Relaxed structures from a DFT study of HCN adsorbed on Mo/Si-terminated tetragonal MoSi2(110)

They can include metastable forms and reference structures, such as a clean host or a free molecule. Learned potentials proposed many of the starting structures, and made any amorphous part.

A slab (CHMo28NSi56), relaxed in rev-vdW-DF2 with the first 42 atoms held:
87
Lattice="12.0174 0 0 -6.0044 10.4182 0 0 0 25" pbc="T T F"
Si 10.746 0.245 6
Mo 8.155 0.744 6
Si 5.564 1.243 6
Si 3.021 1.733 6
Mo 0.43 2.232 6
Si 9.857 2.732 6
Si 7.314 3.222 6
Mo 4.723 3.721 6
Si 2.132 4.22 6
Si -0.411 4.71 6
Mo -3.002 5.209 6
Si 6.424 5.708 6
Si 3.881 6.198 6
Mo 1.29 6.697 6
Si -1.301 7.197 6
Si -3.844 7.686 6
Mo 5.583 8.186 6
Si 2.992 8.685 6
Si 0.449 9.175 6
Mo -2.142 9.674 6
Si -4.733 10.173 6
Mo 0 0 8.274
Si 9.426 0.499 8.274
Si 6.884 0.989 8.274
Mo 4.293 1.488 8.274
Si 1.702 1.988 8.274
Si -0.841 2.477 8.274
Mo 8.585 2.977 8.274
Si 5.994 3.476 8.274
Si 3.451 3.966 8.274
Mo 0.86 4.465 8.274
Si -1.731 4.964 8.274
Si 7.744 5.454 8.274
Mo 5.153 5.953 8.274
Si 2.562 6.452 8.274
Si 0.019 6.942 8.274
Mo -2.572 7.441 8.274
Si 6.854 7.941 8.274
Si 4.312 8.431 8.274
Mo 1.721 8.93 8.274
Si -0.871 9.429 8.274
Si -3.413 9.919 8.274
Mo 0.441 2.235 10.499
Mo 4.716 3.731 10.499
Mo 9.014 5.208 10.523
Mo 1.292 6.688 10.498
Mo 5.586 8.187 10.514
Mo -2.142 9.673 10.52
Si 10.746 0.256 10.569
Mo 8.153 0.768 10.611
Si 5.567 1.256 10.576
Si 3.017 1.735 10.556
Si 9.865 2.732 10.575
Si 7.303 3.229 10.581
Si 2.136 4.221 10.552
Si -0.412 4.71 10.56
Si 6.426 5.709 10.571
Si 3.881 6.204 10.558
Si -1.296 7.198 10.562
Si -3.843 7.687 10.568
Si 2.997 8.685 10.57
Si 0.445 9.171 10.574
Si -4.727 10.169 10.558
Mo 0.012 0.01 12.7
Mo 4.276 1.512 12.7
Mo 0.866 4.458 12.701
Mo 5.149 5.956 12.717
Mo -2.572 7.428 12.717
Mo 1.716 8.846 12.704
Si 1.688 1.994 12.812
Si -0.781 2.468 12.798
Mo 8.612 3.022 12.787
Si 5.955 3.481 12.805
Si 3.466 3.969 12.79
Si -1.734 4.973 12.809
Si 7.761 5.449 12.833
Si 2.54 6.422 12.793
Si 0.045 6.913 12.794
Si 6.834 7.944 12.813
Si 4.333 8.4 12.826
Si -0.917 9.39 12.845
Si -3.395 9.918 12.824
Si 9.515 0.366 12.974
Si 6.729 0.829 12.961
N 9.045 1.522 14.272
C 7.683 1.71 14.323
H 7.226 2.169 15.213

A slab (CHMo28NSi56), relaxed in rev-vdW-DF2 with the first 42 atoms held:
87
Lattice="12.0174 0 0 -6.0044 10.4182 0 0 0 25" pbc="T T F"
Si 10.746 0.245 6
Mo 8.155 0.744 6
Si 5.564 1.243 6
Si 3.021 1.733 6
Mo 0.43 2.232 6
Si 9.857 2.732 6
Si 7.314 3.222 6
Mo 4.723 3.721 6
Si 2.132 4.22 6
Si -0.411 4.71 6
Mo -3.002 5.209 6
Si 6.424 5.708 6
Si 3.881 6.198 6
Mo 1.29 6.697 6
Si -1.301 7.197 6
Si -3.844 7.686 6
Mo 5.583 8.186 6
Si 2.992 8.685 6
Si 0.449 9.175 6
Mo -2.142 9.674 6
Si -4.733 10.173 6
Mo 0 0 8.274
Si 9.426 0.499 8.274
Si 6.884 0.989 8.274
Mo 4.293 1.488 8.274
Si 1.702 1.988 8.274
Si -0.841 2.477 8.274
Mo 8.585 2.977 8.274
Si 5.994 3.476 8.274
Si 3.451 3.966 8.274
Mo 0.86 4.465 8.274
Si -1.731 4.964 8.274
Si 7.744 5.454 8.274
Mo 5.153 5.953 8.274
Si 2.562 6.452 8.274
Si 0.019 6.942 8.274
Mo -2.572 7.441 8.274
Si 6.854 7.941 8.274
Si 4.312 8.431 8.274
Mo 1.721 8.93 8.274
Si -0.871 9.429 8.274
Si -3.413 9.919 8.274
Mo 8.156 0.745 10.514
Mo 0.434 2.248 10.533
Mo 4.725 3.721 10.519
Mo 9.013 5.209 10.518
Mo 1.287 6.682 10.533
Mo 5.582 8.185 10.514
Mo -2.142 9.674 10.513
Si 10.746 0.244 10.567
Si 5.565 1.242 10.569
Si 3.023 1.733 10.571
Si 9.855 2.732 10.57
Si 7.313 3.22 10.57
Si 2.14 4.219 10.565
Si -0.419 4.711 10.565
Si 6.425 5.71 10.57
Si 3.883 6.199 10.571
Si -1.302 7.197 10.571
Si -3.844 7.688 10.569
Si 2.992 8.685 10.567
Si 0.449 9.175 10.566
Si -4.733 10.173 10.566
Mo 0.001 0.002 12.717
Mo 4.294 1.484 12.722
Mo 8.585 2.972 12.723
Mo 5.154 5.958 12.723
Mo -2.573 7.446 12.722
Mo 1.72 8.928 12.717
Si 9.399 0.498 12.827
Si 6.908 0.987 12.822
Si 1.681 1.967 12.829
Si -0.828 2.454 12.826
Si 5.971 3.48 12.832
Si 3.49 3.961 12.826
Mo 0.86 4.465 12.785
Si -1.77 4.969 12.825
Si 7.767 5.45 12.831
Si 2.548 6.475 12.827
Si 0.04 6.963 12.83
Si 6.83 7.943 12.822
Si 4.339 8.432 12.827
Si -0.894 9.43 12.822
Si -3.389 9.918 12.822
N 0.852 4.456 14.884
C 0.845 4.451 16.049
H 0.84 4.447 17.121

A slab (CHMo28NSi56), relaxed in rev-vdW-DF2 with the first 42 atoms held:
87
Lattice="12.0174 0 0 -6.0044 10.4182 0 0 0 25" pbc="T T F"
Si 10.746 0.245 6
Mo 8.155 0.744 6
Si 5.564 1.243 6
Si 3.021 1.733 6
Mo 0.43 2.232 6
Si 9.857 2.732 6
Si 7.314 3.222 6
Mo 4.723 3.721 6
Si 2.132 4.22 6
Si -0.411 4.71 6
Mo -3.002 5.209 6
Si 6.424 5.708 6
Si 3.881 6.198 6
Mo 1.29 6.697 6
Si -1.301 7.197 6
Si -3.844 7.686 6
Mo 5.583 8.186 6
Si 2.992 8.685 6
Si 0.449 9.175 6
Mo -2.142 9.674 6
Si -4.733 10.173 6
Mo 0 0 8.274
Si 9.426 0.499 8.274
Si 6.884 0.989 8.274
Mo 4.293 1.488 8.274
Si 1.702 1.988 8.274
Si -0.841 2.477 8.274
Mo 8.585 2.977 8.274
Si 5.994 3.476 8.274
Si 3.451 3.966 8.274
Mo 0.86 4.465 8.274
Si -1.731 4.964 8.274
Si 7.744 5.454 8.274
Mo 5.153 5.953 8.274
Si 2.562 6.452 8.274
Si 0.019 6.942 8.274
Mo -2.572 7.441 8.274
Si 6.854 7.941 8.274
Si 4.312 8.431 8.274
Mo 1.721 8.93 8.274
Si -0.871 9.429 8.274
Si -3.413 9.919 8.274
Mo 8.156 0.736 10.509
Mo 0.429 2.226 10.518
Mo 4.722 3.717 10.5
Mo -3.004 5.216 10.545
Mo 1.307 6.698 10.517
Si -3.834 7.695 10.537
Mo 5.588 8.184 10.522
Mo -2.146 9.686 10.504
Si 10.745 0.24 10.568
Si 5.569 1.246 10.557
Si 3.019 1.739 10.561
Si 9.861 2.732 10.581
Si 7.314 3.218 10.553
Si 2.133 4.218 10.55
Si -0.42 4.737 10.602
Si 6.432 5.704 10.563
Si 3.882 6.196 10.56
Si 2.997 8.684 10.568
Si 0.446 9.158 10.552
Si -4.728 10.174 10.565
Si -1.291 7.186 10.657
Mo 4.294 1.493 12.713
Mo 8.553 2.941 12.715
Mo 0.882 4.469 12.7
Mo 5.173 5.95 12.709
Mo 1.704 8.931 12.709
Mo -5.987 10.405 12.718
Si 9.395 0.482 12.813
Si 6.891 0.971 12.795
Si 1.7 2.008 12.81
Si 5.971 3.479 12.779
Si 3.481 3.97 12.805
Si 7.747 5.436 12.82
Si 2.576 6.452 12.832
Mo -2.552 7.491 12.822
Si 6.864 7.935 12.815
Si 4.348 8.422 12.827
Si -0.853 9.459 12.763
Si -3.394 9.925 12.798
Si -0.79 2.42 12.85
Si -1.688 4.709 13.065
Si 0.208 6.929 13.231
C -2.017 5.996 14.411
N -1.18 7.089 14.381
H -2.642 5.826 15.299

A slab (CHMo28NSi56), relaxed in rev-vdW-DF2 with the first 42 atoms held:
87
Lattice="12.0174 0 0 -6.0044 10.4182 0 0 0 25" pbc="T T F"
Si 10.746 0.245 6
Mo 8.155 0.744 6
Si 5.564 1.243 6
Si 3.021 1.733 6
Mo 0.43 2.232 6
Si 9.857 2.732 6
Si 7.314 3.222 6
Mo 4.723 3.721 6
Si 2.132 4.22 6
Si -0.411 4.71 6
Mo -3.002 5.209 6
Si 6.424 5.708 6
Si 3.881 6.198 6
Mo 1.29 6.697 6
Si -1.301 7.197 6
Si -3.844 7.686 6
Mo 5.583 8.186 6
Si 2.992 8.685 6
Si 0.449 9.175 6
Mo -2.142 9.674 6
Si -4.733 10.173 6
Mo 0 0 8.274
Si 9.426 0.499 8.274
Si 6.884 0.989 8.274
Mo 4.293 1.488 8.274
Si 1.702 1.988 8.274
Si -0.841 2.477 8.274
Mo 8.585 2.977 8.274
Si 5.994 3.476 8.274
Si 3.451 3.966 8.274
Mo 0.86 4.465 8.274
Si -1.731 4.964 8.274
Si 7.744 5.454 8.274
Mo 5.153 5.953 8.274
Si 2.562 6.452 8.274
Si 0.019 6.942 8.274
Mo -2.572 7.441 8.274
Si 6.854 7.941 8.274
Si 4.312 8.431 8.274
Mo 1.721 8.93 8.274
Si -0.871 9.429 8.274
Si -3.413 9.919 8.274
Mo 8.159 0.758 10.548
Mo 0.441 2.237 10.505
Mo 4.719 3.719 10.514
Mo 9.014 5.19 10.54
Mo 1.29 6.702 10.51
Mo 5.579 8.183 10.525
Mo -2.155 9.67 10.508
Si 10.746 0.25 10.568
Si 5.551 1.243 10.55
Si 3.014 1.733 10.562
Si 9.868 2.723 10.564
Si 7.301 3.222 10.574
Si 2.139 4.229 10.562
Si -0.409 4.716 10.572
Si 6.425 5.706 10.579
Si 3.883 6.199 10.57
Si -1.302 7.196 10.568
Si -3.849 7.68 10.566
Si 2.993 8.695 10.582
Si 0.442 9.169 10.561
Si -4.736 10.17 10.562
Mo -0.006 0.022 12.706
Mo 4.277 1.467 12.707
Mo 0.885 4.487 12.711
Mo 5.158 5.942 12.73
Mo -2.584 7.429 12.715
Mo 1.702 8.936 12.716
Si 6.793 0.918 12.756
Si 1.695 2.008 12.835
Si -0.744 2.494 12.768
Mo 8.588 2.957 12.804
Si 5.966 3.48 12.83
Si 3.489 3.945 12.831
Si 2.543 6.473 12.813
Si 0.042 6.928 12.823
Si 6.839 7.955 12.818
Si -0.923 9.409 12.816
Si -3.409 9.914 12.825
Si -1.755 4.985 12.851
Si 7.778 5.414 12.863
Si 4.34 8.401 12.867
Si 9.454 0.351 13.032
N 9.131 1.412 14.431
C 8.794 2.558 14.862
H 8.777 2.859 15.918

A slab (CHMo28NSi56), relaxed in rev-vdW-DF2 with the first 42 atoms held:
87
Lattice="12.0174 0 0 -6.0044 10.4182 0 0 0 25" pbc="T T F"
Si 10.746 0.245 6
Mo 8.155 0.744 6
Si 5.564 1.243 6
Si 3.021 1.733 6
Mo 0.43 2.232 6
Si 9.857 2.732 6
Si 7.314 3.222 6
Mo 4.723 3.721 6
Si 2.132 4.22 6
Si -0.411 4.71 6
Mo -3.002 5.209 6
Si 6.424 5.708 6
Si 3.881 6.198 6
Mo 1.29 6.697 6
Si -1.301 7.197 6
Si -3.844 7.686 6
Mo 5.583 8.186 6
Si 2.992 8.685 6
Si 0.449 9.175 6
Mo -2.142 9.674 6
Si -4.733 10.173 6
Mo 0 0 8.274
Si 9.426 0.499 8.274
Si 6.884 0.989 8.274
Mo 4.293 1.488 8.274
Si 1.702 1.988 8.274
Si -0.841 2.477 8.274
Mo 8.585 2.977 8.274
Si 5.994 3.476 8.274
Si 3.451 3.966 8.274
Mo 0.86 4.465 8.274
Si -1.731 4.964 8.274
Si 7.744 5.454 8.274
Mo 5.153 5.953 8.274
Si 2.562 6.452 8.274
Si 0.019 6.942 8.274
Mo -2.572 7.441 8.274
Si 6.854 7.941 8.274
Si 4.312 8.431 8.274
Mo 1.721 8.93 8.274
Si -0.871 9.429 8.274
Si -3.413 9.919 8.274
Mo 8.153 0.744 10.516
Mo 0.429 2.229 10.523
Si 7.338 3.22 10.518
Si 2.107 4.228 10.518
Mo -3 5.213 10.528
Mo 1.29 6.696 10.52
Mo 5.582 8.183 10.513
Mo -2.142 9.671 10.512
Si 10.743 0.244 10.567
Si 5.561 1.237 10.578
Si 3.021 1.726 10.576
Si 9.861 2.73 10.573
Mo 4.726 3.737 10.565
Si -0.419 4.71 10.577
Si 6.432 5.721 10.564
Si 3.879 6.212 10.566
Si -1.298 7.199 10.575
Si -3.844 7.694 10.57
Si 2.995 8.686 10.565
Si 0.447 9.173 10.564
Si -4.733 10.17 10.565
Mo 8.571 2.977 12.713
Mo 0.869 4.451 12.714
Mo -2.57 7.466 12.716
Mo 1.724 8.924 12.705
Mo 6.004 10.395 12.71
Si 9.409 0.497 12.841
Si 6.952 0.941 12.848
Mo 4.303 1.537 12.767
Si 6.114 3.395 12.754
Si 3.303 3.925 12.75
Si 7.808 5.472 12.845
Mo 5.146 5.912 12.776
Si 2.506 6.474 12.84
Si 6.817 7.942 12.822
Si 4.34 8.412 12.82
Si -0.895 9.45 12.817
Si -3.379 9.931 12.821
Si 1.618 1.952 12.855
Si -0.822 2.467 12.852
Si -1.765 4.976 12.87
Si 0.045 6.936 12.852
N 4.882 4.508 14.159
C 4.605 3.177 14.281
H 4.514 2.776 15.307
